Relaxed surfaces of YTi2N3 (P-3m1)

Miller indices refer to the conventional cell with roughly a = 3.1 Å, c = 7.7 Å. A slab's termination, or an adsorbate's site, needn't be the most stable one. Unless it was free, the lattice is the bulk crystal's, which may come from another functional.

A (10-12) slab (15 N, 10 Ti and 5 Y atoms), relaxed in r2SCAN:
30
Lattice="3.1323 0 0 0 9.4362 0 0 0 24.4337" pbc="T T F"
Y 0 6.384 7.597
N 1.566 4.544 7.67
N 1.566 1.587 7.841
N 1.566 8.107 7.815
Ti 0 3.048 7.926
Ti 0 0.123 8.04
N 0 3.04 9.876
N 0 0.041 10.023
Ti 1.566 1.503 10.002
Y 1.566 4.851 9.991
N 0 6.544 9.972
Ti 1.566 7.992 10.021
N 1.566 1.439 12.13
Ti 0 9.399 12.097
Y 0 3.198 12.217
N 1.566 7.916 12.217
N 1.566 4.957 12.304
Ti 0 6.433 12.337
Y 1.566 1.545 14.443
Ti 1.566 4.892 14.432
N 0 6.354 14.411
Ti 1.566 7.84 14.413
N 0 9.288 14.462
N 0 3.356 14.558
Ti 0 6.273 16.394
Ti 0 3.348 16.508
N 1.566 4.809 16.593
N 1.566 7.725 16.619
Y 0 0.011 16.837
N 1.566 1.852 16.763
